Relaxed structures: amorphous Zn42Ge30W20In8 oxide

A learned potential made each cell by melting and quenching, and DFT then relaxed it at 0 K.

A cell of the glass, with its volume free (Ge11In2O61W7Zn15), relaxed in r2SCAN+rVV10:
96
Lattice="10.73 0 0 0 10.73 0 0 0 10.73" pbc="T T T"
O 1.238 8.15 0.241
Zn 7.327 0.464 0.297
Zn 5.012 5.201 0.25
O 0.721 5.639 0.424
O 7.853 5.855 0.693
O 8.572 8.707 0.73
O 0.972 0.2 0.823
O 5.475 0.086 1.001
O 1.39 2.924 0.972
O 3.433 1.335 1.258
O 5.356 6.701 1.48
O 9.467 3.51 1.569
Zn 2.399 4.495 1.56
O 4.296 4.018 1.667
O 6.866 3.215 1.902
Ge 8.095 4.493 1.864
Zn 0.671 7.073 1.854
O 8.1 0.48 2.045
W 1.503 1.417 2.032
Zn 7.108 7.156 2.15
O 3.765 8.958 2.054
O 2.555 6.389 2.182
Ge 8.665 9.568 2.262
Ge 4.024 7.242 2.492
W 4.314 10.691 2.47
O 10.371 9.796 2.702
Zn 8.978 2.013 2.81
Ge 5.331 3.276 2.815
O 0.129 1.615 3.141
O 2.585 0.325 3.201
O 7.918 5.531 3.252
O 7.717 8.514 3.258
O 5.036 1.64 3.392
O 2.257 3.1 3.513
O 0.081 4.78 3.554
O 10.66 7.434 3.571
O 5.114 10.074 4
Zn 9.469 6.08 4.214
O 4.537 7.164 4.183
O 5.636 4.159 4.269
Ge 10.556 9.054 4.286
O 8.139 2.129 4.64
W 1.216 4.029 4.698
O 9.129 9.901 5.087
Zn 5.135 1.043 5.333
O 2.073 5.497 5.261
Zn 5.025 5.657 5.259
Zn 4.834 8.713 5.318
Ge 8.359 0.677 5.63
Zn 6.978 3.534 5.605
O 0.915 9.177 5.601
O 10.697 3.375 5.826
O 9.176 6.909 5.932
O 6.883 5.665 6.113
O 3.663 0.033 6.217
O 6.752 0.306 6.212
O 2.417 3.072 6.437
O 5.333 2.658 6.464
O 6.384 8.338 6.459
Zn 2.594 6.508 6.819
O 3.475 8.234 6.78
W 7.664 7.136 6.871
O 9.4 0.93 7.036
O 4.202 5.233 7.035
Ge 4.016 3.507 7.155
In 10.501 9.858 7.227
O 1.543 0.545 7.423
Zn 9.794 2.828 7.427
O 7.86 3.22 7.438
W 3.088 9.836 7.647
O 8.716 8.692 7.773
Ge 1.786 2.195 7.908
Zn 6.571 10.141 7.866
O 1.449 6.102 8.305
O 1.43 8.949 8.314
O 4.685 10.119 8.514
O 7.392 6.522 8.613
O 3.416 2.551 8.655
O 0.467 2.876 8.785
O 5.996 1.715 9.112
W 7.286 2.985 9.17
O 9.065 4.352 9.467
O 10.224 10.097 9.531
O 3.38 7.652 9.637
O 7.383 9.956 9.559
O 2.615 10.585 9.591
O 9.697 7.3 9.697
Ge 8.852 8.933 9.665
O 6.278 4.303 9.84
Ge 8.603 5.98 9.814
W 2.068 6.529 9.922
In 4.28 0.997 10.091
Ge 1.151 9.696 10.115
O 8.337 2.019 10.229
O 3.171 5.123 10.314
Zn 10.651 3.785 10.644

A cell of the glass, with its volume free (Ge11In4O64W7Zn15), relaxed in r2SCAN+rVV10:
101
Lattice="11.0943 0 0 0 11.0943 0 0 0 11.0943" pbc="T T T"
W 4.638 7.62 -0.001
Zn 8.883 2.391 0.305
In 6.074 11.084 0.447
O 6.113 6.759 0.469
O 5.211 4.207 0.646
O 0.073 5.083 0.667
O 9.339 9.778 0.735
O 2.869 2.385 0.994
In 7.322 5.065 0.951
O 1.996 10.912 0.968
O 8.084 0.793 1.154
W 9.952 7.985 1.196
O 8.785 6.654 1.288
O 3.438 7.483 1.304
O 0.249 2.333 1.53
Ge 4.443 2.892 1.56
O 5.719 1.694 1.672
O 8.629 3.556 1.882
O 0.39 7.575 2.027
O 6.831 9.701 1.992
W 1.452 1.079 2.07
Zn 10.542 4.025 2.224
Ge 8.428 10.448 2.292
Zn 7.529 2.047 2.752
Zn 3.054 8.462 2.94
O 4.282 9.969 2.935
O 6.992 5.629 2.983
O 9.433 9.035 2.97
O 0.35 0.114 3.074
O 4.251 3.544 3.197
O 2.771 1.295 3.374
Zn 5.954 8.812 3.48
Zn 1.054 6.731 3.585
O 8.246 0.472 3.725
O 0.386 4.878 3.756
O 4.586 7.455 3.847
Ge 3.928 0.149 4.035
Zn 10.937 9.593 4.038
O 1.587 8.525 4.239
O 5.383 1.112 4.334
O 6.867 3.215 4.467
Ge 5.083 2.925 4.603
O 2.58 5.751 4.588
W 7.147 5.152 4.654
O 8.823 5.075 5.149
Ge 4.193 6.343 5.114
O 7.011 9.267 5.062
O 5.193 4.821 5.233
Zn 7.084 0.1 5.269
O 1.394 2.754 5.278
W 1.287 4.453 5.392
O 6.685 6.716 5.496
O 3.313 10.741 5.579
O 11.076 10.115 5.898
O 4.277 2.558 6.12
In 1.976 9.335 6.248
Ge 7.436 8.172 6.372
O 0.015 4.933 6.506
O 9.122 7.724 6.494
O 4.109 7.024 6.711
O 5.876 0.121 6.957
O 8.451 0.132 7.022
O 2.567 4.681 6.95
Zn 4.027 0.677 7.182
Ge 10.203 10.819 7.219
In 9.379 5.822 7.251
O 10.987 1.303 7.351
O 1.289 7.875 7.413
Ge 3.811 3.548 7.522
O 9.153 3.409 7.834
O 7.372 5.256 7.79
Zn 5.686 6.466 7.92
O 6.613 8.156 7.877
Zn 2.639 6.611 7.954
Ge 7.057 0.553 8.144
O 2.962 10.376 8.125
O 6.669 2.284 8.305
O 3.34 2.16 8.437
O 4.966 4.536 8.379
Ge 10.359 2.353 8.577
Ge 7.586 3.733 8.649
O 10.337 9.9 8.698
O 10.233 5.57 9.147
Zn 0.556 8.403 9.136
O 0.52 3.329 9.281
O 4.221 6.768 9.526
O 1.532 6.594 9.623
O 7.252 10.919 9.709
O 1.335 0.74 9.806
O 9.534 1.492 9.854
W 2.691 10.682 9.916
Zn 2.307 2.445 10.13
W 0.633 5.109 10.08
Zn 9.218 10.625 10.119
O 2.431 4.381 10.238
Zn 4.278 4.777 10.189
O 2.222 9.005 10.294
O 7.818 3.889 10.38
O 4.194 0.434 10.493
O 10.477 7.91 10.611
O 5.165 9.263 10.827

A cell of the glass, with its volume free (Ge11In2O65W8Zn16), relaxed in r2SCAN+rVV10:
102
Lattice="11.3798 0 0 0 11.3798 0 0 0 11.3798" pbc="T T T"
W 11.049 5.608 0.072
O 5.35 8.659 0.071
Zn 3.42 2 0.694
W 3.653 8.653 0.73
O 2.802 10.152 0.66
O 6.176 0.261 0.782
O 7.4 3.058 0.805
O 11.283 7.133 0.833
Zn 0.3 1.347 0.983
Ge 6.823 4.709 1.039
O 10.028 4.495 1.085
O 5.112 4.804 1.538
O 4.636 1.748 2.086
O 3.302 7.504 2.113
O 4.862 9.813 2.339
O 10.827 1.319 2.621
W 5.41 0.103 2.668
O 7.337 5.167 2.697
O 2.021 2.298 3.047
In 9.385 4.474 3.026
O 7.033 0.227 3.319
Ge 5.438 5.017 3.314
O 8.17 8.336 3.423
Ge 0.448 2.186 3.737
O 8.285 2.824 3.694
O 5.373 6.801 3.656
O 10.192 6.198 3.846
Ge 3.455 6.968 3.793
Zn 3.704 2.37 3.867
O 11.167 3.823 3.936
O 3.627 5.17 3.982
O 1.588 7.054 4.022
O 4.42 0.45 4.223
O 5.595 3.487 4.225
Ge 9.535 7.747 4.268
O 10.934 8.792 4.472
Zn 0.543 5.472 4.583
O 1.859 10.361 4.668
In 6.661 8.012 4.806
O 3.384 8.345 4.917
W 1.332 8.736 5.012
W 7.426 3.042 5.232
Zn 4.127 10.116 5.241
Zn 7.466 11.1 5.234
O 6.045 9.871 5.264
O 0.26 1.656 5.519
O 7.277 4.737 5.747
O 9.272 11.272 5.673
O 6.529 1.56 5.814
O 3.191 2.588 5.819
Zn 3.547 4.494 5.911
O 8.711 7.511 5.87
O 1.769 5.217 6.096
Ge 10.056 1.261 6.303
Zn 4.654 1.404 6.255
O 8.951 2.681 6.273
O 5.621 7.207 6.436
O 1.222 8.502 6.741
O 3.695 11.17 6.836
Zn 1.616 2.263 6.928
O 10.797 5.993 6.909
O 4.813 4.461 7.398
Zn 6.402 5.659 7.364
Ge 9.373 6.878 7.413
Ge 0.906 5.333 7.619
Ge 5.443 8.195 7.904
O 6.83 9.319 7.861
O 10.596 1.35 7.99
O 8.151 5.889 8.122
O 3.917 8.988 8.099
O 5.034 1.851 8.172
O 0.89 3.67 8.185
O 9.634 8.327 8.365
Zn 2.127 8.251 8.546
O 2.382 1.354 8.592
O 8.945 10.991 8.642
W 3.239 11.11 8.613
O 1.689 6.413 8.733
Ge 8.315 9.396 8.818
W 4.978 3.427 8.958
O 5.652 6.899 9.076
O 1.865 10.097 9.092
O 6.618 3.949 9.365
W 9.428 1.249 9.515
O 9.277 3.018 9.64
O 3.423 4.112 9.71
Zn 8.471 4.784 9.693
Zn 1.642 3.002 9.838
O 4.574 11.048 9.801
O 10.23 5.809 9.875
O 7.582 1.055 10.132
Zn 2.761 5.825 10.29
O 7.71 9.11 10.436
Zn 6.702 7.404 10.622
Zn 6.19 10.327 10.713
O 4.992 2.438 10.79
O 2.902 7.654 10.795
O 10.448 0.825 10.866
O 1.281 4.823 11.162
O 7.505 5.769 11.236
Ge 6.534 1.79 11.343
O 1.748 1.914 11.356

A cell of the glass, with its volume free (Ge11In4O64W7Zn15), relaxed in r2SCAN+rVV10:
101
Lattice="10.9142 0 0 0 10.9142 0 0 0 10.9142" pbc="T T T"
O 6.74 2.047 0.402
O 10.552 7.664 0.847
Zn 10.062 9.554 0.824
O 9.09 1.736 1.039
Ge 7.921 3.266 0.97
Zn 5.523 0.725 1.19
O 2.75 10.124 1.167
O 1.957 6.049 1.272
Ge 9.682 6.15 1.354
O 6.574 4.315 1.62
O 8.076 6.86 1.643
O 0.368 10.874 1.633
O 0.827 2.904 1.722
Zn 3.812 5.638 1.72
Ge 10.608 1.518 1.88
O 9.202 4.334 1.869
In 2.971 2.534 1.991
O 5.986 9.843 2.075
O 8.721 9.852 2.151
O 5.271 6.734 2.328
Ge 6.798 5.896 2.354
O 4.707 1.606 2.62
Ge 1.336 6.931 2.629
O 0.953 8.631 2.838
W 2.082 10.125 2.809
O 10.725 6.014 2.919
O 3.785 4.181 2.985
W 7.308 9.642 3.204
O 2.126 1.049 3.377
In 10.892 3.933 3.405
O 10.168 1.861 3.58
O 3.441 9.374 3.648
Zn 5.322 2.912 3.824
O 2.578 6.645 3.816
Zn 4.591 7.8 3.845
O 7.259 5.634 4.055
O 6.732 8.203 4.191
O 7.059 0.191 4.251
Zn 8.501 1.53 4.391
O 7.237 3.096 4.43
O 0.818 10.453 4.586
O 1.561 3.251 4.729
O 9.083 9.163 4.785
In 3.209 4.955 4.924
Ge 1.388 1.358 5.095
O 9.665 4.233 5.098
W 7.957 4.558 5.375
O 4.563 3.514 5.549
Ge 10.658 9.303 5.488
O 4.498 6.771 5.556
O 0.208 7.605 5.78
Zn 7.94 7.994 5.91
O 2.775 0.745 6.109
O 5.162 9.454 6.069
O 8.413 1.15 6.249
Zn 6.78 10.585 6.311
O 0.203 1.817 6.354
O 8.191 6.121 6.383
O 1.789 5.402 6.463
Zn 0.865 3.647 6.768
O 2.668 8.312 6.84
In 4.095 2.163 7.016
Ge 1.407 7.046 6.961
W 4.693 7.987 6.958
O 7.45 3.772 7.059
O 0.052 9.982 7.095
O 5.947 1.205 7.292
O 8.077 9.491 7.307
Zn 2.007 10.227 7.253
Zn 9.977 0.678 7.51
Ge 7.493 2.045 7.468
O 6.319 7.47 7.472
O 2.329 2.76 8.011
O 10.213 4.34 7.966
O 4.1 6.211 8.179
Zn 7.695 6.234 8.261
O 4.953 3.409 8.577
O 4.438 8.955 8.632
O 8.601 1.53 8.73
O 1.043 7.003 8.678
Ge 8.359 9.225 9.048
O 8.732 7.498 9.158
O 2.233 10.463 9.176
W 4.906 5.036 9.264
O 6.573 5.511 9.623
Ge 1.969 2.733 9.716
W 10.304 3.971 9.677
Zn 10.576 7.747 9.74
O 0.183 2.26 9.793
O 9.956 9.728 9.765
O 1.339 4.409 9.931
W 3.518 9.603 10.09
O 7.234 9.991 10.092
O 8.585 3.679 10.225
Zn 2.072 6.294 10.248
Zn 7.93 0.788 10.437
O 10.213 5.571 10.621
O 4.748 10.752 10.623
O 3.116 7.948 10.697
O 3.942 5.016 10.763
O 3.033 2.111 10.879

A cell of the glass, with its volume free (Ge11In2O65W8Zn16), relaxed in r2SCAN+rVV10:
102
Lattice="11.0726 0 0 0 11.0726 0 0 0 11.0726" pbc="T T T"
O 0.46 10.843 0.028
O 9.284 5.193 0.094
Zn 8.797 7.013 0.153
Zn 4.065 1.714 0.3
O 4.645 4.787 0.334
O 8.431 10.811 0.464
O 10.295 2.949 1.05
Ge 7.551 9.419 0.991
Zn 0.519 1.6 1.152
O 1.375 7.504 1.18
Zn 2.125 5.65 1.273
O 6.86 5.89 1.322
W 5.122 6.388 1.312
In 8.004 4.037 1.634
O 8.674 8.242 1.828
O 3.896 2.443 2.016
O 8.108 1.894 2.214
O 6.499 10.195 2.22
O 3.706 5.81 2.381
O 5.297 7.831 2.54
O 0.574 9.537 2.534
O 3.653 10.36 2.565
O 1.421 1.001 2.724
O 9.397 5.045 2.892
Ge 1.021 7.752 2.909
O 6.247 3.746 3.068
O 1.197 5.924 3.098
Ge 5.121 9.475 3.063
W 1.922 10.489 3.337
W 4.716 2.942 3.499
W 8.592 0.863 3.627
Ge 8.932 8.355 3.591
O 9.034 10.143 3.583
O 10.493 7.492 3.804
O 2.409 8.324 3.883
O 0.404 3.658 4.047
W 10.685 5.212 4.141
O 10.079 1.502 4.27
Zn 2.882 5.844 4.316
O 3.606 4.016 4.442
O 4.93 1.485 4.473
O 7.734 7.78 4.622
O 5.071 9.58 4.8
O 7.405 1.108 4.87
O 1.558 10.609 5.025
Zn 0.57 2.102 5.23
Zn 3.698 8.375 5.549
O 9.693 5.195 5.59
O 1.192 5.878 5.566
O 4.237 6.48 5.646
Zn 5.73 0.176 5.741
O 2.349 1.835 5.707
O 6.935 5.408 6.144
Zn 3.069 3.394 6.331
Zn 7.187 8.183 6.405
O 7.153 10.107 6.556
Zn 2.634 0.383 6.849
O 10.884 2.94 6.849
W 5.407 5.696 6.925
O 2.947 9.498 6.947
O 4.698 4.054 7.01
O 9.188 1.077 7.059
Zn 8.751 5.522 7.211
Ge 1.12 5.809 7.323
O 0.1 8.7 7.312
O 4.643 0.621 7.447
O 5.674 7.469 7.55
O 2.054 4.367 7.731
Ge 8.15 10.907 7.709
O 8.408 7.362 7.769
Ge 1.763 8.67 7.898
O 2.272 7.003 8.005
W 9.726 2.564 8.139
O 8.449 3.777 8.06
O 10.651 6.15 8.108
O 1.56 1.107 8.434
Ge 9.929 7.983 8.387
O 9.145 9.791 8.631
O 7.02 0.756 8.741
O 5.836 5.401 8.932
W 5.216 0.16 9.149
O 5.591 9.556 9.075
In 2.109 3.212 9.413
O 10.958 3.482 9.356
Zn 5.939 7.633 9.469
O 1.694 9.433 9.48
O 4.308 2.84 9.626
O 9.377 1.491 9.662
Ge 1.789 0.204 9.923
O 3.562 11.06 10.035
Ge 5.545 4.055 10.074
O 10.192 7.988 10.153
Zn 9.814 10.708 10.201
Zn 7.624 1.461 10.807
O 7.283 8.238 10.794
O 5.737 0.803 10.875
O 6.983 3.354 10.871
O 2.04 1.778 10.965
Ge 10.697 4.192 10.973
O 1.346 4.652 10.991
O 4.667 7.383 10.992
Zn 0.691 8.735 11.034

A cell of the glass, with its volume free (Ge11In4O64W7Zn15), relaxed in r2SCAN+rVV10:
101
Lattice="11.0366 0 0 0 11.0366 0 0 0 11.0366" pbc="T T T"
Zn 7.219 8.257 0.088
Zn 4.084 9.683 0.092
O 7.85 3.651 0.151
Ge 2.154 1.504 0.254
In 10.433 2.956 0.444
O 8.504 9.94 0.389
Ge 2.542 7.045 0.531
Ge 6.979 10.944 0.58
O 8.531 6.849 0.734
O 5.878 9.606 0.845
Zn 10.558 10.414 0.848
O 0.658 1.255 1.234
O 3.388 2.233 1.275
O 4.098 7.158 1.395
O 6.852 1.275 1.62
O 5.681 3.765 1.7
O 1.187 6.971 1.78
W 7.496 3.065 2.009
O 9.283 2.225 2.068
Ge 4.049 3.502 2.235
O 0.19 4.175 2.241
O 2.764 9.918 2.295
O 8.304 4.731 2.441
O 3.039 4.958 2.478
W 8.06 6.907 2.501
O 7.842 8.646 2.622
Ge 1.31 5.405 2.696
O 6.301 6.437 2.68
O 10.754 10.086 2.66
Zn 1.237 8.739 2.923
In 10.978 1.224 3.227
W 4.464 7.058 3.302
O 4.99 0.274 3.441
O 2.028 1.168 3.735
O 9.432 6.652 3.662
O 2.768 7.376 3.695
W 3.253 10.906 3.729
O 7.27 2.813 3.751
O 5.172 8.572 3.835
O 4.217 3.051 3.94
In 9.693 4.527 4.037
Zn 9.725 9.524 4.32
O 0.713 5.559 4.402
Zn 6.589 9.82 4.413
Zn 5.775 1.815 4.485
O 10.704 2.854 4.688
O 4.724 5.809 4.676
O 0.382 8.526 4.683
O 10.291 0.307 5.035
O 2.951 9.752 5.032
O 8.137 8.984 5.115
Ge 4.431 4.195 5.319
O 6.775 0.502 5.419
Ge 0.562 6.983 5.472
O 8.365 4.852 5.665
O 3.826 1.042 5.787
O 5.859 3.432 5.938
Ge 10.205 1.76 6.002
O 3.019 4.224 6.298
O 2.028 7.223 6.387
O 8.614 2.314 6.492
Zn 1.885 9.194 6.463
O 10.304 6.834 6.681
Zn 7.939 8.985 6.949
Ge 7.256 1.083 7.008
W 7.421 4.269 7.075
O 6.14 8.222 7.132
O 0.434 1.81 7.248
Zn 2.735 5.81 7.411
W 3.955 0.644 7.497
Zn 1.897 3.11 7.521
O 6.277 5.571 7.463
O 8.418 10.902 7.509
O 5.676 0.269 7.775
O 0.484 9.272 7.766
O 2.922 10.245 7.874
O 6.823 2.562 8.03
Ge 10.496 7.893 8.103
O 1.218 4.794 8.193
O 3.374 2.096 8.339
O 8.492 4.599 8.469
O 4.037 6.473 8.566
W 5.587 7.365 8.599
O 8.927 8.511 8.604
Zn 0.15 1.356 9.082
Zn 1.636 9.718 9.429
In 8.969 10.605 9.44
O 0.225 7.117 9.476
O 5.053 8.776 9.536
Ge 0.703 5.431 9.72
Zn 7.648 2.383 9.774
O 6.863 6.79 9.827
O 9.504 1.724 9.941
O 7.004 0.522 9.992
O 11.02 10.559 10.052
O 1.291 2.575 10.173
Zn 8.376 5.385 10.324
O 2.88 0.118 10.542
O 10.354 4.788 10.538
O 2.171 5.542 10.747
O 2.48 8.545 10.741
